Relaxed structures from a DFT study of these cases:
- the reaction Zn* + DME(g) → Zn(DME)* (DME = 1,2-dimethoxyethane) at a top Zn atom (originally bonded to 4 F and 1 O) on fluorinated wurtzite ZnO(10-10), with 11.9 F per nm²
- the reaction Zn(DME)* + 2 F* → Zn vacancy + ZnF2(DME)(g) (DME = 1,2-dimethoxyethane) at a top Zn atom (originally bonded to 4 F and 1 O) on fluorinated wurtzite ZnO(10-10), with 11.9 F per nm²
- the reaction Zn* + 2 F* → Zn vacancy + ZnF2(g) at a top Zn atom (originally bonded to 4 F and 1 O) on fluorinated wurtzite ZnO(10-10), with 11.9 F per nm²
- the reaction Zn* + 2 F* + DME(g) → Zn vacancy + ZnF2(DME)(g) (DME = 1,2-dimethoxyethane) at a top Zn atom (originally bonded to 4 F and 1 O) on fluorinated wurtzite ZnO(10-10), with 11.9 F per nm²
- a top Zn atom (originally bonded to 4 F and 1 O) carrying 1 DME (DME = 1,2-dimethoxyethane) on fluorinated wurtzite ZnO(10-10), with 11.9 F per nm²

They can include metastable forms and reference structures, such as a clean host or a free molecule. Learned potentials proposed many of the starting structures, and made any amorphous part.

A slab (C4F32H10O50Zn64), relaxed in r2SCAN+rVV10 with the first 72 atoms held:
160
Lattice="12.232 0 0 -5.4269 10.9622 0 0 0 32.5" pbc="T T F"
F 7.604 2.604 6
F 3.189 5.344 6
F -1.225 8.085 6
F 6.592 10.825 6
F 5.708 0.108 6.566
F 1.293 2.848 6.566
F 9.11 5.589 6.566
F 4.696 8.329 6.566
Zn 0.763 1.065 7.164
Zn 8.58 3.806 7.164
Zn 4.166 6.546 7.164
Zn -0.249 9.287 7.164
Zn 6.806 1.475 7.353
Zn 2.391 4.216 7.353
Zn -2.023 6.957 7.353
Zn 5.794 9.697 7.353
O 2.419 0.333 7.753
O 10.237 3.073 7.753
O 5.822 5.814 7.753
O 1.407 8.554 7.753
F 8.484 0.379 7.923
F 4.069 3.119 7.923
F -0.345 5.86 7.923
F 7.472 8.6 7.923
O 11.643 0.29 8.563
Zn 10.093 1.431 8.645
O 7.228 3.031 8.563
Zn 5.678 4.171 8.645
O 2.813 5.771 8.563
Zn 1.264 6.912 8.645
O -1.601 8.512 8.563
Zn -3.151 9.652 8.645
Zn 3.641 1.34 8.679
Zn -0.774 4.081 8.679
Zn 7.043 6.822 8.679
Zn 2.629 9.562 8.679
F 5.519 0.695 8.988
F 1.105 3.436 8.988
F 8.922 6.176 8.988
F 4.507 8.917 8.988
Zn 12.2 0.006 10.413
Zn 7.785 2.747 10.413
Zn 3.371 5.487 10.413
Zn -1.044 8.228 10.413
O 9.46 1.704 10.505
O 5.045 4.444 10.505
O 0.63 7.185 10.505
O -3.784 9.925 10.505
O 3.331 1.725 10.573
O -1.083 4.466 10.573
O 6.734 7.206 10.573
O 2.319 9.947 10.573
Zn 6.114 0.017 10.766
Zn 1.699 2.757 10.766
Zn -2.716 5.498 10.766
Zn 5.102 8.238 10.766
Zn 9.171 0.023 11.44
Zn 10.832 2.724 11.447
Zn 4.756 2.763 11.44
Zn 0.342 5.504 11.44
Zn 6.417 5.465 11.447
Zn -4.073 8.244 11.44
Zn 2.002 8.205 11.447
Zn -2.412 10.946 11.447
O 0.27 1.677 11.48
O 6.446 1.766 11.519
O 8.087 4.417 11.48
O 2.031 4.507 11.519
O -2.384 7.247 11.519
O 3.673 7.158 11.48
O -0.742 9.898 11.48
O 5.433 9.988 11.519
O 2.493 0.304 13.348
O 8.643 0.354 13.318
Zn 0.807 1.331 13.34
O 10.274 3.013 13.298
O 4.251 3.131 13.309
O -0.218 5.818 13.276
O 5.891 5.807 13.339
Zn 4.206 6.839 13.343
O 7.656 8.621 13.317
Zn 6.995 1.42 13.372
Zn 8.628 4.088 13.351
Zn 2.581 4.168 13.368
Zn -1.842 6.911 13.393
O 1.46 8.478 13.367
Zn -0.22 9.535 13.356
Zn 5.981 9.647 13.378
Zn 3.943 1.369 14.047
Zn -0.546 4.109 14.076
Zn 7.34 6.866 14.062
Zn 2.854 9.593 14.11
O 5.58 0.331 14.223
O 1.132 3.104 14.176
O 8.966 5.825 14.246
O 4.532 8.589 14.229
O 11.679 0.353 14.343
O 7.257 3.092 14.323
O 2.857 5.842 14.333
Zn 9.987 1.373 14.377
Zn 5.588 4.132 14.39
Zn 1.118 6.783 14.413
O -1.552 8.559 14.369
Zn -3.217 9.587 14.43
F 3.338 2.059 15.829
F -1.432 4.17 15.838
F 6.721 7.523 15.853
Zn 1.45 2.761 16.047
F 2.333 10.18 15.964
O 0.223 6.656 16.091
Zn 4.854 8.253 16.099
Zn 0.464 10.908 16.117
Zn 0.1 0.147 16.197
O 9.425 1.686 16.212
Zn 7.888 2.848 16.175
O 5.027 4.442 16.234
Zn 9.301 5.463 16.152
Zn 3.481 5.614 16.174
Zn -0.834 8.19 16.267
O -3.818 9.917 16.262
F 6.266 1.757 16.876
F 1.985 4.474 16.886
F -2.618 7.244 16.918
F 5.34 9.985 16.95
O -0.785 9.897 17.015
O 0.263 1.8 17.073
O 8.016 4.484 17.082
O 3.728 7.216 17.144
Zn 4.597 2.868 17.402
Zn 7.992 8.348 17.446
Zn 9.176 0.274 17.492
Zn 10.832 2.687 17.47
Zn 6.351 5.224 17.594
Zn -2.429 10.639 17.601
Zn 0.45 5.719 17.748
F 3.581 1.449 18.255
F -0.862 4.409 18.29
F 6.878 6.993 18.299
Zn 2.585 8.052 18.372
F 0.794 7.497 18.627
F 2.868 9.952 18.564
F 9.977 1.503 18.783
H 1.511 3.15 18.814
F 5.259 4.091 18.805
F -3.44 9.485 18.819
O 1.57 5.079 19.517
C 1.839 3.679 19.703
H 2.907 3.514 19.863
H 5.438 7.531 19.951
H 4.673 9.148 20.002
O 3.367 7.598 20.229
H 3.931 5.603 20.407
C 4.681 8.151 20.436
H 1.267 3.31 20.558
C 1.797 5.826 20.719
H 1.115 6.674 20.706
C 3.223 6.311 20.855
H 4.872 8.22 21.509
H 1.55 5.187 21.571
H 3.471 6.439 21.914

A slab (C4F32H10O50Zn64), relaxed in r2SCAN+rVV10 with the first 72 atoms held:
160
Lattice="12.232 0 0 -5.4269 10.9622 0 0 0 32.5" pbc="T T F"
F 7.604 2.604 6
F 3.189 5.344 6
F -1.225 8.085 6
F 6.592 10.825 6
F 5.708 0.108 6.566
F 1.293 2.848 6.566
F 9.11 5.589 6.566
F 4.696 8.329 6.566
Zn 0.763 1.065 7.164
Zn 8.58 3.806 7.164
Zn 4.166 6.546 7.164
Zn -0.249 9.287 7.164
Zn 6.806 1.475 7.353
Zn 2.391 4.216 7.353
Zn -2.023 6.957 7.353
Zn 5.794 9.697 7.353
O 2.419 0.333 7.753
O 10.237 3.073 7.753
O 5.822 5.814 7.753
O 1.407 8.554 7.753
F 8.484 0.379 7.923
F 4.069 3.119 7.923
F -0.345 5.86 7.923
F 7.472 8.6 7.923
O 11.643 0.29 8.563
Zn 10.093 1.431 8.645
O 7.228 3.031 8.563
Zn 5.678 4.171 8.645
O 2.813 5.771 8.563
Zn 1.264 6.912 8.645
O -1.601 8.512 8.563
Zn -3.151 9.652 8.645
Zn 3.641 1.34 8.679
Zn -0.774 4.081 8.679
Zn 7.043 6.822 8.679
Zn 2.629 9.562 8.679
F 5.519 0.695 8.988
F 1.105 3.436 8.988
F 8.922 6.176 8.988
F 4.507 8.917 8.988
Zn 12.2 0.006 10.413
Zn 7.785 2.747 10.413
Zn 3.371 5.487 10.413
Zn -1.044 8.228 10.413
O 9.46 1.704 10.505
O 5.045 4.444 10.505
O 0.63 7.185 10.505
O -3.784 9.925 10.505
O 3.331 1.725 10.573
O -1.083 4.466 10.573
O 6.734 7.206 10.573
O 2.319 9.947 10.573
Zn 6.114 0.017 10.766
Zn 1.699 2.757 10.766
Zn -2.716 5.498 10.766
Zn 5.102 8.238 10.766
Zn 9.171 0.023 11.44
Zn 10.832 2.724 11.447
Zn 4.756 2.763 11.44
Zn 0.342 5.504 11.44
Zn 6.417 5.465 11.447
Zn -4.073 8.244 11.44
Zn 2.002 8.205 11.447
Zn -2.412 10.946 11.447
O 0.27 1.677 11.48
O 6.446 1.766 11.519
O 8.087 4.417 11.48
O 2.031 4.507 11.519
O -2.384 7.247 11.519
O 3.673 7.158 11.48
O -0.742 9.898 11.48
O 5.433 9.988 11.519
O 2.463 0.291 13.332
O 8.648 0.366 13.3
Zn 0.784 1.335 13.342
O 4.235 3.128 13.315
O -0.143 5.892 13.318
Zn 4.237 6.796 13.334
O 1.455 8.524 13.336
O 7.669 8.548 13.327
Zn -0.219 9.562 13.341
Zn 6.97 1.38 13.36
O 10.322 3.041 13.365
Zn 8.617 4.07 13.357
Zn 2.574 4.168 13.37
O 5.922 5.78 13.366
Zn -1.833 6.901 13.374
Zn 6.018 9.61 13.36
Zn 2.901 9.583 14.033
Zn 3.883 1.39 14.062
Zn -0.529 4.175 14.102
Zn 7.421 6.762 14.135
O 5.527 0.346 14.218
O 1.114 3.103 14.178
O 4.547 8.569 14.17
O 11.655 0.336 14.324
O 7.249 3.039 14.26
O 9.082 5.763 14.254
O 2.825 5.857 14.3
O -1.555 8.569 14.34
Zn 9.964 1.363 14.396
Zn 5.614 4.103 14.44
Zn 1.151 6.883 14.449
Zn -3.25 9.583 14.408
F 6.795 7.635 15.822
F 3.175 1.848 15.878
F 2.273 10.132 15.86
Zn 1.368 2.744 16.05
F -0.836 4.927 15.97
Zn 4.904 8.21 16.029
Zn 3.399 5.541 16.14
Zn 0.428 10.944 16.094
Zn 0.058 0.094 16.172
O 9.275 1.621 16.212
Zn 7.843 2.906 16.166
O 4.831 4.284 16.217
Zn 9.351 5.361 16.248
Zn -0.904 8.29 16.175
O -3.81 9.943 16.253
O 0.72 7.244 16.35
O 7.585 4.738 16.474
F 1.811 4.496 16.844
F -2.595 7.277 16.751
F 5.246 9.992 16.845
F 6.276 1.743 16.911
O 0.152 1.767 17.05
O 3.859 7.118 17.067
O -0.778 9.949 17.067
Zn 8.964 0.077 17.418
Zn 8.018 8.338 17.43
Zn 4.584 2.82 17.468
Zn 6.147 5.331 17.54
Zn 10.68 2.369 17.556
Zn 0.284 5.717 17.646
Zn 2.196 7.925 17.58
Zn -2.453 10.704 17.558
F 9.882 4.072 17.758
F 3.546 1.464 18.34
F 6.914 6.997 18.279
F 2.546 9.672 18.328
H 1.555 2.757 18.708
F 9.839 1.123 18.802
F 5.364 4.051 18.787
F 1.626 6.56 18.843
H -0.452 8.516 18.791
F -3.378 9.463 18.79
O -1.157 6.589 18.997
O 0.14 4.157 19.196
C 1.362 3.453 19.515
H 2.18 4.165 19.639
H -2.344 5.031 19.569
C -0.784 7.854 19.59
C -1.553 5.637 20.003
H -1.671 8.288 20.054
H 0.023 7.715 20.31
H 1.21 2.883 20.433
C -0.37 4.793 20.384
H 0.432 5.399 20.819
H -1.932 6.171 20.876
H -0.67 4.018 21.096

A slab (C4F32H10O50Zn64), relaxed in r2SCAN+rVV10 with the first 72 atoms held:
160
Lattice="12.232 0 0 -5.4269 10.9622 0 0 0 32.5" pbc="T T F"
F 7.604 2.604 6
F 3.189 5.344 6
F -1.225 8.085 6
F 6.592 10.825 6
F 5.708 0.108 6.566
F 1.293 2.848 6.566
F 9.11 5.589 6.566
F 4.696 8.329 6.566
Zn 0.763 1.065 7.164
Zn 8.58 3.806 7.164
Zn 4.166 6.546 7.164
Zn -0.249 9.287 7.164
Zn 6.806 1.475 7.353
Zn 2.391 4.216 7.353
Zn -2.023 6.957 7.353
Zn 5.794 9.697 7.353
O 2.419 0.333 7.753
O 10.237 3.073 7.753
O 5.822 5.814 7.753
O 1.407 8.554 7.753
F 8.484 0.379 7.923
F 4.069 3.119 7.923
F -0.345 5.86 7.923
F 7.472 8.6 7.923
O 11.643 0.29 8.563
Zn 10.093 1.431 8.645
O 7.228 3.031 8.563
Zn 5.678 4.171 8.645
O 2.813 5.771 8.563
Zn 1.264 6.912 8.645
O -1.601 8.512 8.563
Zn -3.151 9.652 8.645
Zn 3.641 1.34 8.679
Zn -0.774 4.081 8.679
Zn 7.043 6.822 8.679
Zn 2.629 9.562 8.679
F 5.519 0.695 8.988
F 1.105 3.436 8.988
F 8.922 6.176 8.988
F 4.507 8.917 8.988
Zn 12.2 0.006 10.413
Zn 7.785 2.747 10.413
Zn 3.371 5.487 10.413
Zn -1.044 8.228 10.413
O 9.46 1.704 10.505
O 5.045 4.444 10.505
O 0.63 7.185 10.505
O -3.784 9.925 10.505
O 3.331 1.725 10.573
O -1.083 4.466 10.573
O 6.734 7.206 10.573
O 2.319 9.947 10.573
Zn 6.114 0.017 10.766
Zn 1.699 2.757 10.766
Zn -2.716 5.498 10.766
Zn 5.102 8.238 10.766
Zn 9.171 0.023 11.44
Zn 10.832 2.724 11.447
Zn 4.756 2.763 11.44
Zn 0.342 5.504 11.44
Zn 6.417 5.465 11.447
Zn -4.073 8.244 11.44
Zn 2.002 8.205 11.447
Zn -2.412 10.946 11.447
O 0.27 1.677 11.48
O 6.446 1.766 11.519
O 8.087 4.417 11.48
O 2.031 4.507 11.519
O -2.384 7.247 11.519
O 3.673 7.158 11.48
O -0.742 9.898 11.48
O 5.433 9.988 11.519
O 2.483 0.294 13.34
O 8.656 0.389 13.306
Zn 0.806 1.339 13.347
O 10.308 3.037 13.342
O 4.241 3.13 13.309
Zn 8.616 4.048 13.337
O 5.875 5.772 13.34
O -0.145 5.876 13.321
Zn 4.182 6.796 13.348
O 7.667 8.613 13.306
Zn -0.202 9.541 13.345
Zn 6.98 1.411 13.377
Zn 2.558 4.155 13.383
Zn -1.828 6.888 13.375
O 1.473 8.495 13.358
Zn 5.995 9.636 13.359
Zn 7.33 6.848 14.012
Zn 2.902 9.595 14.039
Zn 3.908 1.381 14.064
Zn -0.505 4.133 14.083
O 5.549 0.34 14.208
O 1.129 3.082 14.224
O 8.954 5.806 14.168
O 4.548 8.568 14.168
O 11.668 0.343 14.311
O 7.267 3.07 14.347
O -1.536 8.545 14.347
Zn 9.991 1.372 14.406
Zn 5.583 4.102 14.415
O 2.837 5.816 14.352
Zn -3.212 9.577 14.41
Zn 1.152 6.842 14.498
F -1.111 4.828 15.834
F 6.77 7.514 15.806
F 2.314 10.252 15.837
F 3.31 2.022 15.851
Zn 4.896 8.181 16.033
Zn 0.079 0.062 16.143
Zn 1.42 2.743 16.133
Zn 9.248 5.421 16.062
Zn 0.422 10.912 16.096
Zn 7.901 2.802 16.206
Zn 3.466 5.495 16.206
Zn -0.927 8.254 16.228
O -3.801 9.894 16.241
O 9.447 1.644 16.265
O 5.037 4.362 16.268
O 0.649 7.156 16.381
F -2.65 7.263 16.701
F 6.306 1.711 16.894
F 1.859 4.488 16.875
F 5.284 9.95 16.851
O 3.786 7.146 17.04
O 0.276 1.661 17.085
O 8.058 4.456 17.083
O -0.809 9.943 17.05
Zn 9.032 0.063 17.439
Zn 7.991 8.329 17.412
Zn 4.629 2.815 17.476
Zn 10.829 2.364 17.632
Zn 6.369 5.188 17.619
Zn 2.13 7.861 17.624
Zn -2.476 10.691 17.597
Zn 0.179 5.69 17.768
F -0.821 4.107 18.228
F 3.54 1.459 18.289
F 6.925 6.957 18.254
F 2.538 9.655 18.27
F 9.856 1.155 18.813
F 5.479 3.935 18.817
F 1.595 6.46 18.846
F -3.391 9.422 18.79
H -2.673 5.544 18.955
O -1.127 6.869 18.994
H -0.019 8.6 19.009
C -2.332 6.35 19.605
H -3.077 7.152 19.612
C -0.586 7.993 19.715
H 9.715 3.518 20.022
H -1.412 8.6 20.091
H 0.061 7.656 20.523
H -1.123 2.762 20.822
C 10.338 3.523 20.923
C -2.127 5.857 21.023
O -1.242 4.765 21.111
H 9.115 5.605 21.431
H -1.716 6.653 21.648
H 9.702 3.284 21.784

A slab (C4F32H10O50Zn64), relaxed in r2SCAN+rVV10 with the first 72 atoms held:
160
Lattice="12.232 0 0 -5.4269 10.9622 0 0 0 32.5" pbc="T T F"
F 7.604 2.604 6
F 3.189 5.344 6
F -1.225 8.085 6
F 6.592 10.825 6
F 5.708 0.108 6.566
F 1.293 2.848 6.566
F 9.11 5.589 6.566
F 4.696 8.329 6.566
Zn 0.763 1.065 7.164
Zn 8.58 3.806 7.164
Zn 4.166 6.546 7.164
Zn -0.249 9.287 7.164
Zn 6.806 1.475 7.353
Zn 2.391 4.216 7.353
Zn -2.023 6.957 7.353
Zn 5.794 9.697 7.353
O 2.419 0.333 7.753
O 10.237 3.073 7.753
O 5.822 5.814 7.753
O 1.407 8.554 7.753
F 8.484 0.379 7.923
F 4.069 3.119 7.923
F -0.345 5.86 7.923
F 7.472 8.6 7.923
O 11.643 0.29 8.563
Zn 10.093 1.431 8.645
O 7.228 3.031 8.563
Zn 5.678 4.171 8.645
O 2.813 5.771 8.563
Zn 1.264 6.912 8.645
O -1.601 8.512 8.563
Zn -3.151 9.652 8.645
Zn 3.641 1.34 8.679
Zn -0.774 4.081 8.679
Zn 7.043 6.822 8.679
Zn 2.629 9.562 8.679
F 5.519 0.695 8.988
F 1.105 3.436 8.988
F 8.922 6.176 8.988
F 4.507 8.917 8.988
Zn 12.2 0.006 10.413
Zn 7.785 2.747 10.413
Zn 3.371 5.487 10.413
Zn -1.044 8.228 10.413
O 9.46 1.704 10.505
O 5.045 4.444 10.505
O 0.63 7.185 10.505
O -3.784 9.925 10.505
O 3.331 1.725 10.573
O -1.083 4.466 10.573
O 6.734 7.206 10.573
O 2.319 9.947 10.573
Zn 6.114 0.017 10.766
Zn 1.699 2.757 10.766
Zn -2.716 5.498 10.766
Zn 5.102 8.238 10.766
Zn 9.171 0.023 11.44
Zn 10.832 2.724 11.447
Zn 4.756 2.763 11.44
Zn 0.342 5.504 11.44
Zn 6.417 5.465 11.447
Zn -4.073 8.244 11.44
Zn 2.002 8.205 11.447
Zn -2.412 10.946 11.447
O 0.27 1.677 11.48
O 6.446 1.766 11.519
O 8.087 4.417 11.48
O 2.031 4.507 11.519
O -2.384 7.247 11.519
O 3.673 7.158 11.48
O -0.742 9.898 11.48
O 5.433 9.988 11.519
O 2.463 0.291 13.332
O 8.647 0.366 13.299
Zn 0.783 1.334 13.342
O 4.235 3.128 13.316
O -0.143 5.892 13.317
Zn 4.236 6.796 13.334
O 1.455 8.523 13.336
O 7.668 8.547 13.326
Zn -0.218 9.562 13.341
Zn 6.969 1.38 13.361
O 10.321 3.041 13.364
Zn 8.616 4.071 13.358
Zn 2.574 4.168 13.37
O 5.922 5.78 13.366
Zn -1.833 6.901 13.374
Zn 6.018 9.61 13.361
Zn 2.9 9.583 14.033
Zn 3.883 1.389 14.063
Zn -0.529 4.174 14.101
Zn 7.42 6.761 14.137
O 5.527 0.347 14.22
O 1.113 3.103 14.177
O 4.546 8.57 14.17
O 11.654 0.336 14.324
O 7.249 3.039 14.26
O 9.081 5.764 14.256
O 2.825 5.857 14.3
O -1.555 8.569 14.339
Zn 9.963 1.363 14.395
Zn 5.614 4.103 14.44
Zn -3.25 9.582 14.405
Zn 1.15 6.882 14.45
F 6.793 7.637 15.822
F 3.173 1.845 15.879
F 2.273 10.134 15.86
Zn 1.368 2.745 16.049
F -0.837 4.93 15.966
Zn 4.901 8.211 16.03
Zn 3.399 5.542 16.14
Zn 0.428 10.945 16.096
Zn 0.058 0.093 16.17
O 9.276 1.621 16.212
Zn 7.846 2.909 16.166
O 4.831 4.284 16.217
Zn 9.351 5.363 16.249
Zn -0.904 8.291 16.173
O -3.81 9.943 16.25
O 0.717 7.243 16.351
O 7.584 4.74 16.475
F 1.809 4.498 16.841
F -2.595 7.28 16.753
F 5.244 9.993 16.845
F 6.278 1.744 16.913
O 0.154 1.765 17.05
O 3.854 7.12 17.067
O -0.78 9.95 17.066
Zn 8.963 0.078 17.418
Zn 8.017 8.341 17.429
Zn 4.586 2.821 17.469
Zn 6.146 5.332 17.541
Zn 10.683 2.366 17.557
Zn 0.279 5.715 17.648
Zn 2.191 7.925 17.582
Zn -2.455 10.707 17.555
F 9.887 4.071 17.753
F 3.552 1.463 18.341
F 6.911 7 18.278
F 2.543 9.673 18.327
H 1.569 2.756 18.699
F 9.84 1.122 18.803
F 5.359 4.057 18.79
F 1.617 6.564 18.846
H -0.485 8.5 18.784
F -3.385 9.471 18.789
O -1.17 6.566 18.998
O 0.149 4.15 19.194
C 1.374 3.449 19.508
H 2.19 4.165 19.631
H -2.342 5.001 19.583
C -0.81 7.838 19.586
C -1.552 5.614 20.009
H -1.7 8.264 20.049
H 0 7.71 20.305
H 1.228 2.876 20.425
C -0.36 4.781 20.385
H 0.438 5.395 20.815
H -1.93 6.148 20.883
H -0.649 4.003 21.099

A molecule (C4F2H10O2Zn), relaxed in r2SCAN+rVV10:
19
C4F2H10O2Zn
Zn 0.544 1.377 0.908
F 0.185 0.868 2.572
F 1.149 2.512 -0.315
O 1.178 -0.647 0.308
C 1.904 -1.329 1.337
C -0.02 -1.334 -0.052
C -0.768 -0.455 -1.013
O -1.163 0.718 -0.302
C -1.683 1.731 -1.169
H 2.81 -0.755 1.513
H 1.311 -1.366 2.252
H 2.164 -2.334 0.997
H -0.622 -1.519 0.846
H 0.23 -2.29 -0.525
H -0.121 -0.176 -1.854
H -1.655 -0.972 -1.395
H -0.906 2.077 -1.853
H -1.997 2.555 -0.535
H -2.541 1.338 -1.719

A molecule (C4F2H10O2Zn), relaxed in r2SCAN+rVV10:
19
C4F2H10O2Zn
Zn 0.384 -1.421 1.148
F 0.679 -3.107 0.725
F 0.341 -0.029 2.273
O 1.306 -0.227 -0.462
C 2.457 0.491 -0.008
C 0.285 0.637 -0.96
C -0.935 -0.22 -1.192
O -1.4 -0.799 0.031
C -2.251 0.072 0.788
H 2.192 1.126 0.84
H 3.186 -0.255 0.301
H 2.868 1.088 -0.826
H 0.614 1.095 -1.9
H 0.087 1.428 -0.228
H -1.735 0.363 -1.657
H -0.678 -1.061 -1.839
H -3.14 0.307 0.198
H -2.532 -0.472 1.685
H -1.727 0.982 1.084
